Relaxed structures: R-3m Bi3Se4(0001) on Cmcm CrB(021)

7 cells of Bi3Se4(0001) on 8 of CrB(021), with [41-50] along [21-2]; the film is strained by +1.5% and −2.1% in the plane and +0.6% along its normal. The learned potential PET-MAD placed the film on the substrate, for up to three pairs of terminations. DFT then relaxed up to 6 Å on each side of the interface, with the rest of the substrate held and the rest of the film rigid, and the same atoms of each slab alone.

The interface (80 B, 21 Bi, 80 Cr and 28 Se atoms), relaxed in r2SCAN+rVV10:
209
Lattice="5.8094 9.7106 0 -5.8094 9.7106 0 0 0 35.84" pbc="T T F"
B -0.001 3.87 6.568
B -4.358 8.725 6.568
B -1.453 8.725 6.568
B 1.452 8.725 6.568
B 4.356 8.725 6.568
B -2.905 13.58 6.568
B -0.001 13.58 6.568
B 2.904 13.58 6.568
B -0.001 2.184 6.889
B -1.453 7.04 6.889
B 1.451 7.04 6.889
B -2.906 11.895 6.889
B -0.001 11.895 6.889
B 2.904 11.895 6.889
B -1.453 16.75 6.889
B 1.451 16.75 6.889
Cr -2.903 5.591 7.625
Cr 0.001 5.591 7.625
Cr 2.906 5.591 7.625
Cr -4.356 10.447 7.625
Cr -1.451 10.446 7.625
Cr 1.454 10.446 7.625
Cr 4.358 10.446 7.625
Cr 0.001 15.302 7.625
Cr -1.451 3.399 7.871
Cr 1.454 3.399 7.871
Cr -2.903 8.254 7.871
Cr 0.001 8.254 7.871
Cr 2.906 8.254 7.871
Cr -1.451 13.109 7.871
Cr 1.454 13.109 7.871
Cr 0.001 17.965 7.871
B 0 2.018 8.624
B -1.452 6.873 8.624
B 1.452 6.873 8.624
B -2.905 11.728 8.624
B 0 11.728 8.624
B 2.905 11.728 8.624
B -1.452 16.584 8.624
B 1.452 16.584 8.624
B -0.001 0.354 9.145
B -1.453 5.21 9.145
B 1.452 5.21 9.145
B -2.905 10.065 9.145
B 0 10.065 9.145
B 2.904 10.065 9.145
B -1.453 14.92 9.145
B 1.452 14.92 9.145
Cr 0.001 3.85 9.972
Cr -4.356 8.705 9.972
Cr -1.451 8.705 9.972
Cr 1.453 8.705 9.972
Cr 4.358 8.705 9.972
Cr -2.904 13.56 9.972
Cr 0.001 13.56 9.972
Cr 2.906 13.56 9.972
Cr -2.904 6.526 10.159
Cr 0.001 6.526 10.159
Cr 2.906 6.526 10.159
Cr -4.356 11.381 10.159
Cr -1.451 11.381 10.159
Cr 1.453 11.381 10.159
Cr 4.358 11.381 10.159
Cr 0.001 16.236 10.159
B -0.001 0.31 10.932
B -1.453 5.166 10.932
B 1.452 5.166 10.932
B -2.905 10.021 10.932
B -0.001 10.021 10.932
B 2.904 10.021 10.932
B -1.453 14.876 10.932
B 1.452 14.876 10.932
B -1.452 3.486 11.485
B 1.452 3.486 11.485
B -2.905 8.341 11.485
B 0 8.341 11.485
B 2.905 8.341 11.485
B -1.452 13.196 11.485
B 1.452 13.196 11.485
B 0 18.052 11.485
Cr 0 2.118 12.273
Cr -1.452 6.973 12.273
Cr 1.452 6.973 12.273
Cr -2.905 11.829 12.273
Cr 0 11.829 12.273
Cr 2.905 11.829 12.273
Cr -1.452 16.684 12.273
Cr 1.452 16.684 12.273
Cr -0.004 4.817 12.452
Cr -4.355 9.669 12.451
Cr -1.449 9.667 12.456
Cr 1.453 9.673 12.454
Cr 4.357 9.672 12.453
Cr -2.905 14.519 12.451
Cr 0.001 14.518 12.45
Cr 2.907 14.52 12.454
B -1.452 13.135 13.245
B 0 18.001 13.242
B -1.451 3.443 13.263
B 1.449 3.438 13.255
B -2.894 8.288 13.253
B 0.002 8.297 13.262
B 2.903 8.294 13.251
B 1.456 13.139 13.255
B -2.889 6.599 13.812
B -0.004 6.613 13.826
B 2.902 6.61 13.799
B -1.446 11.447 13.811
B -4.359 11.465 13.811
B 1.456 11.452 13.821
B 4.356 11.473 13.829
B 0.008 16.314 13.799
Cr -1.442 14.937 14.533
Cr -0.007 0.388 14.556
Cr -1.44 5.228 14.64
Cr 1.441 5.243 14.578
Cr -2.904 10.082 14.582
Cr 0.008 10.076 14.633
Cr 2.917 10.087 14.58
Cr 1.463 14.942 14.585
Cr 0.003 3.082 14.809
Cr -4.345 7.936 14.787
Cr -1.45 7.941 14.828
Cr 1.455 7.938 14.828
Cr 4.364 7.936 14.805
Cr -2.892 12.771 14.788
Cr -0.005 12.779 14.785
Cr 2.898 12.785 14.808
B -2.891 6.527 15.571
B 2.94 6.545 15.555
B -0.006 6.55 15.594
B -4.364 11.403 15.576
B -1.455 11.381 15.583
B 1.47 11.373 15.598
B 4.353 11.419 15.618
B -0.014 16.235 15.556
B -2.897 14.563 16.046
B -4.369 9.725 16.142
B -0.007 14.563 16.14
B -2.896 4.869 16.193
B 0.005 4.878 16.207
B -1.46 9.698 16.209
B 1.486 9.687 16.196
B 4.392 9.74 16.178
Cr -2.95 8.358 16.82
Cr 1.45 13.221 16.797
Cr 0.014 18.077 16.782
Cr 1.462 3.534 16.855
Cr 2.993 8.384 16.868
Cr -1.462 13.222 16.876
Cr 0.025 1.371 17.002
Cr -1.448 3.538 17.018
Cr 1.493 6.248 16.988
Cr 0.038 8.388 16.962
Cr 2.906 11.016 17.024
Cr -2.91 11.057 16.994
Cr -0.014 11.095 17.012
Cr -1.457 15.85 17.028
Cr 1.443 15.939 16.973
Cr -1.463 6.249 17.111
Se 2.807 4.858 18.442
Se -1.088 17.395 18.747
Se 0.304 2.846 18.833
Se -3.129 7.027 18.832
Se 2.562 12.6 18.762
Se 0.319 6.909 18.89
Bi -4.367 9.701 18.939
Bi 0.204 14.489 18.938
Se 0.261 9.905 19.063
Bi -1.842 11.872 19.331
Bi 3.051 9.725 19.533
Bi -1.437 4.85 19.661
Bi 2.469 6.977 20.936
Bi -1.71 9.348 21.353
Se 0.802 8.565 22.466
Se 1.126 4.824 22.761
Se -2.942 6.371 22.75
Se 4.567 7.701 22.769
Se -3.921 10.466 22.837
Se 3.659 11.831 22.791
Se -0.474 13.238 22.815
Bi 0.336 2.571 24.304
Bi -0.494 6.733 24.304
Bi -4.644 8.12 24.304
Bi 2.825 9.507 24.304
Bi -1.324 10.895 24.304
Bi 1.995 13.669 24.304
Bi -2.154 15.056 24.304
Se -1.352 4.397 25.948
Se 1.968 7.172 25.948
Se -2.182 8.559 25.948
Se 5.287 9.946 25.948
Se 1.138 11.334 25.948
Se -3.012 12.721 25.948
Se 0.308 15.495 25.948
Bi 1.101 4.83 27.935
Bi -3.048 6.218 27.935
Bi 4.421 7.605 27.935
Bi 0.271 8.992 27.935
Bi -3.878 10.379 27.935
Bi 3.591 11.767 27.935
Bi -0.559 13.154 27.935
Se 0.26 2.508 29.338
Se -0.57 6.67 29.338
Se -4.72 8.057 29.338
Se 2.749 9.444 29.338
Se -1.4 10.832 29.338
Se 1.92 13.606 29.338
Se -2.23 14.993 29.338

The strained slab of R-3m Bi3Se4(0001) alone (21 Bi and 28 Se atoms), relaxed in r2SCAN+rVV10:
49
Lattice="5.8094 9.7106 0 -5.8094 9.7106 0 0 0 24" pbc="T T F"
Se 0.741 2.566 7.014
Se -0.089 6.727 7.014
Se -4.238 8.114 7.014
Se 3.231 9.502 7.014
Se -0.918 10.889 7.014
Se 2.401 13.663 7.014
Se -1.748 15.051 7.014
Bi -0.105 0.242 8.391
Bi -0.935 4.403 8.391
Bi 2.385 7.178 8.391
Bi -1.765 8.565 8.391
Bi 1.555 11.339 8.391
Bi -2.594 12.727 8.391
Bi 0.725 15.502 8.391
Se 1.518 4.84 10.37
Se -2.632 6.228 10.37
Se 0.688 9.002 10.37
Se -3.462 10.389 10.37
Se 4.007 11.777 10.37
Se -0.142 13.164 10.37
Se -0.972 17.326 10.37
Bi 0.664 2.516 11.997
Bi -0.166 6.678 11.997
Bi -4.315 8.065 11.997
Bi 3.154 9.452 11.997
Bi -0.996 10.839 11.997
Bi 2.324 13.614 11.997
Bi -1.825 15.001 11.997
Se -1.023 4.342 13.64
Se 2.296 7.117 13.64
Se -1.853 8.504 13.64
Se 5.616 9.891 13.64
Se 1.466 11.278 13.64
Se -2.683 12.665 13.64
Se 0.637 15.44 13.64
Bi 1.43 4.775 15.628
Bi -2.72 6.162 15.628
Bi 0.6 8.937 15.628
Bi -3.55 10.324 15.628
Bi 3.92 11.711 15.628
Bi -0.23 13.098 15.628
Bi -1.06 17.26 15.628
Se 0.589 2.453 17.031
Se -0.241 6.614 17.031
Se -4.391 8.002 17.031
Se 3.078 9.389 17.031
Se -1.071 10.776 17.031
Se 2.248 13.551 17.031
Se -1.901 14.938 17.031
